Relaxed structures from a DFT study of the aqueous cleavage of the Sn-O bond of Sn(OH)3-OSn(OH)3 (a cluster model of SnO2) by acid hydrolysis with H3O⁺; 6 further explicit waters, hydrolysis

They can include metastable forms and fragments. Learned potentials proposed many of the starting structures.

The reactants' complex (21 H, 14 O and 2 Sn atoms, charge +1, singlet), relaxed in B3LYP-D4 in a continuum of water:
37
pbc="F F F"
O -1.009 -2.923 2.198
Sn -1.123 -1.51 0.789
O -0.76 -2.724 -0.817
O -2.91 -0.845 0.124
O 0.609 -0.526 0.206
Sn 1.058 1.443 -0.398
O -0.288 1.161 -2.047
O 1.4 3.372 -0.816
O 2.565 0.721 -1.529
O -0.304 -1.238 -2.994
O -0.636 2.032 0.82
O -2.639 1.631 -0.88
O -1.151 -0.041 2.244
O 1.218 0.333 3.434
O 2.221 1.525 1.417
O 2.568 -1.899 -0.913
H -0.921 -3.801 1.792
H 0.308 0.113 3.095
H -3.242 -1.416 -0.589
H -1.237 1.36 -1.813
H 0.878 3.954 -0.241
H 3.356 1.278 -1.463
H 0.571 -1.481 -3.333
H -1.444 -3.406 -0.915
H -1.965 -0.041 2.772
H -1.461 2.112 0.265
H -0.873 1.308 1.501
H -3.459 2.084 -1.126
H 2.784 -1.015 -1.303
H -0.275 0.211 -2.434
H 1.649 -0.52 3.602
H -0.465 -1.842 -2.216
H -2.879 0.73 -0.527
H 1.843 1.036 2.247
H 2.458 2.428 1.691
H 2.268 -2.443 -1.657
H 1.286 -1.161 -0.184

The products' complex (21 H, 14 O and 2 Sn atoms, charge +1, singlet), relaxed in B3LYP-D4 in a continuum of water:
37
pbc="F F F"
O 1.859 -1.042 2.613
Sn 1.08 0.676 1.834
O 0.126 2.335 0.844
O -0.835 0.234 2.329
O 1.887 0.273 0.041
Sn -1.624 -0.447 -1.415
O -0.673 0.317 -3.23
O -1.685 1.459 -0.816
O -3.185 -1.047 -2.465
O -1.982 -3.346 1.33
O -0.176 -1.798 -1.225
O 0.689 -3.047 1.074
O 1.994 2.057 2.942
O 1.639 3.674 -0.842
O -2.299 -0.905 0.534
O 1.53 1.346 -2.364
H 1.656 -1.135 3.558
H 0.731 2.894 0.262
H -0.845 -0.436 3.033
H 0.234 0.725 -2.989
H -1.656 2.072 -1.57
H -3.906 -1.351 -1.889
H -0.987 -3.325 1.381
H -0.603 2.011 0.226
H -0.525 -0.335 -3.937
H -2.291 -3.468 2.241
H 0.494 -1.707 -1.922
H 0.479 -2.55 0.25
H 1.682 0.894 -1.483
H 2.62 1.641 3.558
H 1.187 4.447 -1.214
H 1.628 2.994 -1.554
H 1.106 -2.383 1.673
H -2.245 -1.886 0.813
H -1.749 -0.407 1.241
H 2.319 1.161 -2.898
H 2.323 -0.594 0.039
